Relaxed point defects in W3MoSe8 (P-6m2)

Each is one defect in a periodic cell, named by the atoms that it adds and removes. Nearby atoms may have rearranged, and its site needn't be the most stable one. Unless it was free, the lattice is the bulk crystal's, which may come from another functional.

Bi in place of one Se atom (BiMo19Se151W57, charge -1), relaxed in r2SCAN+rVV10:
228
Lattice="11.5542 8.5767 0 -1.6506 14.2946 0 4.9518 -2.8589 26.271" pbc="T T T"
W -0.001 0.001 -0.001
W 1.65 2.859 -0.002
W 0 5.718 -0.001
W 3.301 5.718 -0.001
W 6.602 5.718 -0.001
W 1.65 8.577 -0.001
W 4.951 8.577 -0.001
W 8.252 8.577 -0.001
W -0.001 11.436 -0.001
W 3.301 11.436 -0.001
W 6.602 11.436 -0.002
W 9.903 11.436 -0.002
W 1.65 14.295 -0.001
W 4.951 14.295 -0.002
W 8.252 14.295 -0.002
W 3.301 17.154 -0.001
W 6.602 17.154 -0.001
W 9.903 17.154 -0.001
W 8.252 20.013 -0.001
Se 1.649 4.763 1.663
Se 4.95 4.763 1.663
Se -0.002 7.622 1.663
Se 3.299 7.622 1.663
Se 6.6 7.622 1.663
Se 9.901 7.622 1.663
Se 1.648 10.481 1.663
Se 4.95 10.482 1.663
Se 8.251 10.481 1.663
Se 11.552 10.481 1.663
Se -0.002 13.34 1.663
Se 3.299 13.34 1.663
Se 6.6 13.34 1.663
Se 9.901 13.34 1.663
Se 1.648 16.199 1.663
Se 4.95 16.199 1.663
Se 8.251 16.199 1.663
Se 6.6 19.058 1.663
Se 9.901 19.058 1.663
Se 1.653 2.861 4.893
Se 4.958 2.862 4.895
Se 3.306 5.722 4.895
Se 6.605 5.719 4.898
Se 1.653 8.579 4.898
Se 4.954 8.579 4.897
Se 8.253 8.577 4.892
Se 11.557 8.578 4.893
Se 0.003 11.434 4.895
Se 3.303 11.437 4.898
Se 6.601 11.439 4.895
Se 9.906 11.438 4.893
Se 1.656 14.295 4.892
Se 4.955 14.297 4.898
Se 8.253 14.3 4.895
Se 11.557 14.3 4.892
Se 6.605 17.156 4.898
Se 9.906 17.156 4.898
Se 8.255 20.011 4.895
W 3.307 1.904 6.553
W 1.652 4.77 6.554
W 4.952 4.765 6.561
W 8.253 4.764 6.562
W 3.303 7.625 6.562
W 6.602 7.623 6.56
W 9.9 7.621 6.553
W 1.652 10.482 6.562
W 4.952 10.483 6.562
W 8.249 10.481 6.553
W 11.555 10.483 6.558
W 0.005 13.339 6.553
W 3.303 13.341 6.561
W 6.604 13.342 6.561
W 9.904 13.347 6.553
W 4.953 16.201 6.562
W 8.253 16.202 6.562
W 11.555 16.202 6.561
W 9.904 19.06 6.561
Se 1.662 2.866 8.213
Se 4.954 2.86 8.227
Se 3.303 5.72 8.227
Se 6.604 5.72 8.229
Se 9.905 5.721 8.227
Se 1.653 8.579 8.229
Se 4.955 8.579 8.229
Se 8.255 8.578 8.225
Se 11.557 8.568 8.213
Se 3.304 11.438 8.229
Se 6.605 11.437 8.227
Se 9.897 11.443 8.213
Se 1.654 14.296 8.225
Se 4.955 14.295 8.229
Se 8.256 14.297 8.227
Se 11.557 14.297 8.225
Se 6.605 17.156 8.23
Se 9.906 17.156 8.229
Se 11.557 20.015 8.227
Bi 11.554 10.48 11.137
Se 3.307 1.901 11.507
Se 1.649 4.769 11.508
Se 4.946 4.758 11.509
Se 8.251 4.764 11.504
Se 3.297 7.622 11.502
Se 6.596 7.617 11.503
Se 9.9 7.621 11.507
Se 13.211 7.622 11.507
Se 1.653 10.485 11.503
Se 4.955 10.478 11.502
Se 8.252 10.479 11.506
Se 3.312 13.336 11.504
Se 6.613 13.337 11.509
Se 9.907 13.346 11.508
Se 4.956 16.194 11.504
Se 8.258 16.202 11.505
Se 11.554 16.209 11.505
Se 9.905 19.067 11.51
Mo 3.318 -0.009 13.165
Mo 4.964 2.853 13.172
Mo 8.256 2.859 13.165
Mo 3.304 5.725 13.171
Mo 6.598 5.714 13.164
Mo 9.897 5.715 13.172
Mo 11.557 8.54 13.181
Mo 1.654 8.583 13.165
Mo 4.948 8.574 13.164
Mo 8.241 8.569 13.164
Mo 3.308 11.431 13.165
Mo 6.599 11.43 13.171
Mo 9.873 11.454 13.182
Mo 13.244 11.455 13.183
Mo 4.963 14.29 13.166
Mo 8.257 14.305 13.172
Mo 11.556 14.312 13.166
Mo 9.906 17.163 13.167
Mo 11.565 20.01 13.173
Se 3.317 1.893 14.835
Se 6.611 1.899 14.827
Se 4.95 4.76 14.827
Se 8.247 4.761 14.827
Se 3.3 7.626 14.828
Se 6.596 7.618 14.825
Se 9.889 7.618 14.833
Se 13.222 7.618 14.835
Se 1.658 10.482 14.829
Se 4.952 10.476 14.827
Se 8.243 10.47 14.833
Se 11.557 10.482 14.778
Se 3.312 13.335 14.826
Se 6.609 13.337 14.827
Se 9.909 13.356 14.835
Se 13.202 13.356 14.835
Se 8.255 16.207 14.828
Se 11.556 16.209 14.827
Se 9.904 19.064 14.828
Se 3.303 0.002 18.036
Se 4.954 2.861 18.037
Se 8.255 2.86 18.037
Se 3.303 5.719 18.037
Se 6.605 5.719 18.037
Se 9.906 5.719 18.037
Se 13.207 5.719 18.037
Se 4.954 8.578 18.038
Se 8.255 8.578 18.037
Se 11.557 8.579 18.035
Se 3.303 11.437 18.038
Se 6.604 11.437 18.037
Se 9.906 11.436 18.035
Se 13.206 11.437 18.034
Se 4.954 14.296 18.037
Se 8.255 14.295 18.037
Se 11.556 14.295 18.037
Se 9.906 17.154 18.037
Se 13.207 17.154 18.038
W 4.952 -0.953 19.703
W 3.301 1.906 19.701
W 6.603 1.906 19.703
W 4.953 4.765 19.703
W 8.254 4.764 19.703
W 11.555 4.764 19.703
W 3.302 7.623 19.703
W 6.603 7.623 19.703
W 9.905 7.624 19.702
W 13.205 7.623 19.702
W 4.952 10.482 19.703
W 8.254 10.482 19.702
W 11.555 10.482 19.701
W 6.602 13.341 19.703
W 9.904 13.34 19.702
W 13.205 13.34 19.701
W 8.253 16.199 19.703
W 11.554 16.199 19.703
W 13.205 19.058 19.703
Se 6.604 0.002 21.366
Se 4.953 2.86 21.366
Se 8.255 2.86 21.366
Se 3.303 5.718 21.366
Se 6.605 5.719 21.366
Se 9.906 5.72 21.366
Se 13.207 5.72 21.366
Se 4.954 8.578 21.366
Se 8.256 8.578 21.366
Se 11.557 8.579 21.365
Se 14.857 8.579 21.366
Se 3.303 11.437 21.366
Se 6.605 11.437 21.366
Se 9.906 11.437 21.365
Se 13.207 11.437 21.365
Se 8.255 14.295 21.366
Se 11.556 14.295 21.365
Se 9.906 17.154 21.366
Se 13.207 17.154 21.366
Se 4.95 -0.954 24.605
Se 6.6 1.904 24.605
Se 9.901 1.905 24.605
Se 4.95 4.763 24.605
Se 8.251 4.764 24.605
Se 11.552 4.764 24.605
Se 6.6 7.622 24.605
Se 9.901 7.622 24.605
Se 13.203 7.622 24.605
Se 4.95 10.481 24.605
Se 8.251 10.481 24.605
Se 11.552 10.481 24.604
Se 14.853 10.481 24.605
Se 6.6 13.34 24.604
Se 9.901 13.34 24.605
Se 13.203 13.34 24.605
Se 11.552 16.199 24.605
Se 14.853 16.199 24.605
Se 13.203 19.058 24.605

Bi in place of one Se atom (BiMo19Se151W57, charge +1), loosely relaxed in r2SCAN+rVV10:
228
Lattice="11.5542 8.5767 0 -1.6506 14.2946 0 4.9518 -2.8589 26.271" pbc="T T T"
W -0.001 0.001 -0.002
W 1.65 2.859 -0.002
W -0.001 5.718 -0.001
W 3.301 5.718 -0.001
W 6.602 5.719 -0.001
W 1.65 8.577 -0.001
W 4.951 8.578 -0.001
W 8.252 8.577 -0.001
W -0.001 11.436 -0.001
W 3.3 11.436 -0.001
W 6.602 11.436 -0.002
W 9.903 11.436 -0.002
W 1.65 14.295 -0.001
W 4.951 14.295 -0.002
W 8.252 14.295 -0.002
W 3.3 17.154 -0.002
W 6.602 17.154 -0.002
W 9.903 17.154 -0.001
W 8.252 20.013 -0.001
Se 1.649 4.763 1.662
Se 4.95 4.764 1.662
Se -0.002 7.622 1.662
Se 3.299 7.622 1.662
Se 6.6 7.623 1.662
Se 9.901 7.623 1.662
Se 1.648 10.482 1.662
Se 4.95 10.482 1.662
Se 8.251 10.482 1.662
Se 11.552 10.482 1.661
Se -0.002 13.341 1.662
Se 3.299 13.341 1.662
Se 6.6 13.341 1.661
Se 9.901 13.34 1.662
Se 1.648 16.199 1.662
Se 4.95 16.199 1.662
Se 8.251 16.199 1.662
Se 6.6 19.058 1.662
Se 9.901 19.058 1.662
Se 1.654 2.867 4.895
Se 4.958 2.866 4.897
Se 3.306 5.728 4.897
Se 6.604 5.724 4.9
Se 1.653 8.585 4.901
Se 4.952 8.584 4.9
Se 8.25 8.581 4.893
Se 11.556 8.582 4.893
Se 0.003 11.439 4.898
Se 3.303 11.442 4.901
Se 6.6 11.444 4.897
Se 9.904 11.444 4.894
Se 1.657 14.3 4.894
Se 4.955 14.302 4.901
Se 8.252 14.305 4.898
Se 11.556 14.306 4.894
Se 6.605 17.161 4.902
Se 9.905 17.162 4.901
Se 8.254 20.015 4.897
W 3.308 1.908 6.556
W 1.651 4.777 6.556
W 4.952 4.769 6.563
W 8.252 4.77 6.565
W 3.301 7.63 6.565
W 6.6 7.628 6.562
W 9.898 7.626 6.554
W 1.652 10.488 6.567
W 4.951 10.487 6.565
W 8.248 10.485 6.554
W 11.554 10.488 6.557
W 0.006 13.344 6.555
W 3.304 13.346 6.564
W 6.604 13.346 6.565
W 9.903 13.353 6.555
W 4.954 16.205 6.566
W 8.255 16.208 6.567
W 11.554 16.208 6.565
W 9.903 19.067 6.565
Se 1.66 2.87 8.209
Se 4.954 2.865 8.226
Se 3.302 5.725 8.226
Se 6.602 5.725 8.228
Se 9.904 5.726 8.227
Se 1.652 8.584 8.23
Se 4.953 8.583 8.229
Se 8.253 8.582 8.223
Se 11.556 8.573 8.208
Se 3.304 11.443 8.23
Se 6.604 11.441 8.226
Se 9.896 11.447 8.208
Se 1.654 14.3 8.224
Se 4.955 14.3 8.229
Se 8.256 14.301 8.227
Se 11.555 14.303 8.224
Se 6.605 17.161 8.23
Se 9.906 17.163 8.23
Se 11.556 20.021 8.227
Bi 11.554 10.481 11.097
Se 3.305 1.892 11.491
Se 1.646 4.748 11.497
Se 4.943 4.747 11.498
Se 8.247 4.752 11.493
Se 3.29 7.608 11.491
Se 6.594 7.608 11.498
Se 9.891 7.62 11.5
Se 13.192 7.63 11.507
Se 1.64 10.473 11.488
Se 4.944 10.465 11.492
Se 8.238 10.462 11.492
Se 3.295 13.325 11.495
Se 6.599 13.323 11.495
Se 9.906 13.31 11.506
Se 4.947 16.182 11.492
Se 8.25 16.182 11.49
Se 11.546 16.189 11.493
Se 9.896 19.052 11.496
Mo 1.644 8.568 13.149
Mo 6.599 17.138 13.148
Mo 9.896 17.145 13.148
Mo 3.306 -0.004 13.156
Mo 4.957 2.843 13.16
Mo 3.298 5.708 13.159
Mo 6.594 5.7 13.152
Mo 9.893 5.706 13.156
Mo 11.533 8.546 13.184
Mo 4.939 8.561 13.151
Mo 8.242 8.568 13.158
Mo 3.294 11.417 13.15
Mo 6.589 11.418 13.159
Mo 9.861 11.409 13.178
Mo 13.236 11.428 13.172
Mo 4.949 14.276 13.151
Mo 8.248 14.283 13.155
Mo 11.556 14.288 13.152
Mo 11.551 20.001 13.155
Se 3.312 1.885 14.83
Se 6.605 1.887 14.813
Se 4.946 4.749 14.815
Se 8.244 4.745 14.811
Se 3.29 7.613 14.814
Se 6.589 7.604 14.811
Se 9.88 7.6 14.829
Se 13.207 7.608 14.821
Se 1.643 10.469 14.813
Se 4.938 10.464 14.812
Se 8.225 10.459 14.834
Se 11.549 10.472 14.783
Se 3.299 13.322 14.81
Se 6.598 13.326 14.813
Se 9.899 13.332 14.816
Se 13.198 13.338 14.821
Se 8.248 16.188 14.811
Se 11.545 16.192 14.808
Se 9.897 19.046 14.811
Se 3.303 0.001 18.037
Se 4.953 2.86 18.038
Se 8.255 2.859 18.038
Se 3.303 5.718 18.038
Se 6.604 5.718 18.038
Se 9.906 5.718 18.038
Se 13.206 5.718 18.038
Se 4.953 8.578 18.038
Se 8.254 8.577 18.039
Se 11.556 8.577 18.036
Se 3.302 11.436 18.038
Se 6.603 11.436 18.039
Se 9.905 11.436 18.036
Se 13.206 11.436 18.037
Se 4.953 14.295 18.038
Se 8.254 14.295 18.037
Se 11.556 14.294 18.037
Se 9.906 17.153 18.038
Se 13.206 17.153 18.038
W 4.952 -0.953 19.701
W 3.301 1.905 19.7
W 6.602 1.905 19.701
W 4.952 4.764 19.701
W 8.253 4.764 19.701
W 11.555 4.763 19.701
W 3.301 7.622 19.701
W 6.603 7.623 19.701
W 9.904 7.623 19.701
W 13.205 7.623 19.7
W 4.951 10.482 19.701
W 8.253 10.482 19.701
W 11.554 10.482 19.7
W 6.602 13.341 19.701
W 9.903 13.34 19.7
W 13.205 13.34 19.7
W 8.254 16.199 19.701
W 11.554 16.198 19.701
W 13.205 19.058 19.701
Se 6.604 0.001 21.364
Se 4.953 2.86 21.364
Se 8.255 2.859 21.364
Se 3.303 5.718 21.364
Se 6.604 5.719 21.364
Se 9.906 5.719 21.364
Se 13.207 5.719 21.364
Se 4.953 8.577 21.364
Se 8.255 8.578 21.364
Se 11.556 8.578 21.364
Se 14.857 8.578 21.364
Se 3.302 11.437 21.364
Se 6.604 11.436 21.364
Se 9.905 11.436 21.364
Se 13.206 11.436 21.363
Se 8.255 14.295 21.364
Se 11.556 14.294 21.364
Se 9.906 17.154 21.364
Se 13.206 17.154 21.364
Se 4.95 -0.954 24.606
Se 6.6 1.905 24.606
Se 9.901 1.905 24.606
Se 4.95 4.764 24.607
Se 8.251 4.764 24.607
Se 11.552 4.764 24.606
Se 6.6 7.622 24.607
Se 9.901 7.623 24.606
Se 13.203 7.623 24.606
Se 4.95 10.482 24.606
Se 8.251 10.481 24.606
Se 11.552 10.482 24.606
Se 14.853 10.482 24.606
Se 6.6 13.34 24.606
Se 9.901 13.34 24.606
Se 13.203 13.341 24.606
Se 11.552 16.199 24.607
Se 14.853 16.199 24.607
Se 13.203 19.058 24.607

Bi in place of one Se atom (BiMo19Se151W57, atomic moments summing to 0.9 μB), relaxed in r2SCAN+rVV10:
228
Lattice="11.5542 8.5767 0 -1.6506 14.2946 0 4.9518 -2.8589 26.271" pbc="T T T"
Se 1.649 4.764 1.66
Se 4.95 4.764 1.66
Se -0.002 7.623 1.66
Se 3.299 7.623 1.66
Se 6.6 7.623 1.66
Se 9.901 7.623 1.66
Se 1.648 10.482 1.66
Se 4.95 10.482 1.66
Se 8.251 10.482 1.66
Se 11.552 10.482 1.66
Se -0.002 13.341 1.66
Se 3.299 13.341 1.66
Se 6.6 13.341 1.66
Se 9.901 13.341 1.66
Se 1.648 16.199 1.66
Se 4.95 16.2 1.66
Se 8.251 16.2 1.66
Se 6.6 19.058 1.66
Se 9.901 19.058 1.66
Se 1.657 2.863 4.884
Se 4.961 2.862 4.887
Se 3.309 5.724 4.887
Se 6.606 5.719 4.892
Se 1.655 8.58 4.893
Se 4.954 8.579 4.892
Se 8.251 8.576 4.884
Se 11.558 8.577 4.884
Se 0.005 11.433 4.889
Se 3.304 11.436 4.892
Se 6.601 11.439 4.888
Se 9.905 11.439 4.884
Se 1.659 14.293 4.884
Se 4.957 14.296 4.892
Se 8.253 14.301 4.889
Se 11.557 14.303 4.884
Se 6.607 17.156 4.893
Se 9.906 17.157 4.893
Se 8.255 20.01 4.889
W 3.312 1.904 6.544
W 1.654 4.774 6.544
W 9.9 7.623 6.545
W 8.25 10.48 6.545
W 11.557 10.484 6.546
W 0.009 13.34 6.545
W 9.906 13.35 6.545
W 4.954 4.766 6.554
W 8.255 4.766 6.557
W 3.304 7.626 6.556
W 6.604 7.625 6.554
W 1.654 10.484 6.557
W 4.954 10.483 6.556
W 3.305 13.342 6.555
W 6.607 13.342 6.555
W 4.956 16.201 6.556
W 8.256 16.203 6.557
W 11.557 16.204 6.555
W 9.906 19.062 6.556
Se 1.666 2.868 8.195
Se 4.955 2.86 8.217
Se 3.303 5.72 8.217
Se 6.603 5.72 8.22
Se 9.905 5.723 8.218
Se 1.654 8.579 8.221
Se 4.955 8.578 8.221
Se 8.255 8.578 8.215
Se 11.558 8.569 8.198
Se 3.305 11.438 8.221
Se 6.607 11.436 8.217
Se 9.898 11.444 8.197
Se 1.656 14.297 8.215
Se 4.957 14.295 8.22
Se 8.259 14.296 8.218
Se 11.558 14.297 8.215
Se 6.606 17.156 8.222
Se 9.908 17.158 8.221
Se 11.558 20.017 8.218
Bi 11.568 10.501 11.075
Se 3.317 1.909 11.499
Se 1.659 4.756 11.505
Se 4.957 4.763 11.506
Se 8.258 4.766 11.502
Se 3.299 7.621 11.5
Se 6.604 7.625 11.511
Se 9.896 7.642 11.516
Se 13.189 7.658 11.524
Se 1.644 10.489 11.498
Se 4.947 10.481 11.502
Se 8.241 10.469 11.503
Se 3.298 13.344 11.505
Se 6.603 13.335 11.505
Se 9.915 13.303 11.517
Se 4.957 16.198 11.501
Se 8.26 16.19 11.498
Se 11.555 16.194 11.502
Se 9.903 19.065 11.506
Mo 3.309 0.02 13.17
Mo 4.965 2.859 13.172
Mo 3.308 5.719 13.168
Mo 6.606 5.714 13.165
Mo 9.901 5.722 13.17
Mo 1.65 8.58 13.159
Mo 4.945 8.578 13.163
Mo 8.252 8.588 13.178
Mo 11.524 8.581 13.216
Mo 3.297 11.436 13.161
Mo 6.595 11.429 13.172
Mo 9.869 11.391 13.2
Mo 13.24 11.43 13.184
Mo 4.956 14.293 13.163
Mo 8.257 14.287 13.165
Mo 11.566 14.287 13.163
Mo 6.611 17.15 13.159
Mo 9.905 17.151 13.158
Mo 11.554 20.019 13.166
Se 3.325 1.903 14.847
Se 6.615 1.903 14.825
Se 4.957 4.766 14.828
Se 8.254 4.756 14.826
Se 3.297 7.626 14.825
Se 6.593 7.619 14.827
Se 13.208 7.627 14.839
Se 1.646 10.483 14.823
Se 4.938 10.479 14.827
Se 11.559 10.489 14.825
Se 3.304 13.34 14.823
Se 6.604 13.34 14.825
Se 9.908 13.334 14.829
Se 13.21 13.348 14.834
Se 8.259 16.194 14.821
Se 11.555 16.197 14.818
Se 9.905 19.056 14.822
Se 9.89 7.611 14.855
Se 8.225 10.476 14.859
Se 3.304 0.001 18.044
Se 4.955 2.86 18.044
Se 8.256 2.86 18.044
Se 3.304 5.719 18.044
Se 6.605 5.719 18.044
Se 9.906 5.719 18.045
Se 13.207 5.719 18.044
Se 4.954 8.578 18.044
Se 8.255 8.578 18.046
Se 11.557 8.578 18.043
Se 3.303 11.437 18.044
Se 6.604 11.437 18.045
Se 9.906 11.436 18.043
Se 13.207 11.437 18.043
Se 4.954 14.295 18.044
Se 8.255 14.295 18.043
Se 11.556 14.295 18.044
Se 9.906 17.155 18.043
Se 13.207 17.154 18.044
W 4.954 -0.952 19.708
W 3.303 1.906 19.707
W 6.604 1.906 19.707
W 4.954 4.765 19.707
W 8.255 4.765 19.708
W 11.556 4.765 19.708
W 3.303 7.624 19.707
W 6.604 7.624 19.708
W 9.906 7.624 19.708
W 13.207 7.624 19.707
W 4.953 10.483 19.708
W 8.255 10.483 19.708
W 11.556 10.483 19.707
W 6.604 13.342 19.708
W 9.905 13.342 19.707
W 13.206 13.342 19.707
W 8.255 16.201 19.707
W 11.556 16.201 19.707
W 13.206 19.06 19.707
Se 6.605 0.001 21.371
Se 4.954 2.86 21.37
Se 8.256 2.86 21.37
Se 3.303 5.719 21.37
Se 6.605 5.718 21.371
Se 9.906 5.719 21.371
Se 13.207 5.719 21.37
Se 4.953 8.578 21.371
Se 8.255 8.578 21.371
Se 11.557 8.578 21.37
Se 14.858 8.578 21.37
Se 3.303 11.437 21.371
Se 6.604 11.437 21.371
Se 9.906 11.437 21.37
Se 13.207 11.437 21.37
Se 8.255 14.296 21.37
Se 11.556 14.295 21.37
Se 9.906 17.154 21.37
Se 13.207 17.154 21.37
Se 4.949 -0.954 24.605
Se 6.6 1.905 24.605
Se 9.901 1.905 24.605
Se 4.949 4.764 24.605
Se 8.251 4.764 24.605
Se 11.552 4.764 24.605
Se 6.6 7.623 24.605
Se 9.901 7.623 24.605
Se 13.203 7.623 24.605
Se 4.95 10.482 24.605
Se 8.251 10.482 24.605
Se 11.552 10.482 24.605
Se 14.853 10.482 24.605
Se 6.6 13.34 24.605
Se 9.901 13.341 24.605
Se 13.202 13.341 24.605
Se 11.552 16.2 24.605
Se 14.853 16.2 24.605
Se 13.202 19.058 24.605
W 6.601 0 26.268
W 4.95 2.859 26.268
W 8.251 2.859 26.268
W 11.552 2.859 26.268
W 6.601 5.718 26.268
W 9.902 5.718 26.268
W 13.203 5.717 26.268
W 16.504 5.718 26.268
W 4.95 8.577 26.268
W 8.251 8.577 26.268
W 11.553 8.577 26.268
W 14.854 8.577 26.268
W 6.601 11.435 26.268
W 9.902 11.436 26.268
W 13.203 11.436 26.268
W 8.251 14.294 26.268
W 11.552 14.294 26.268
W 14.854 14.294 26.268
W 13.203 17.153 26.268
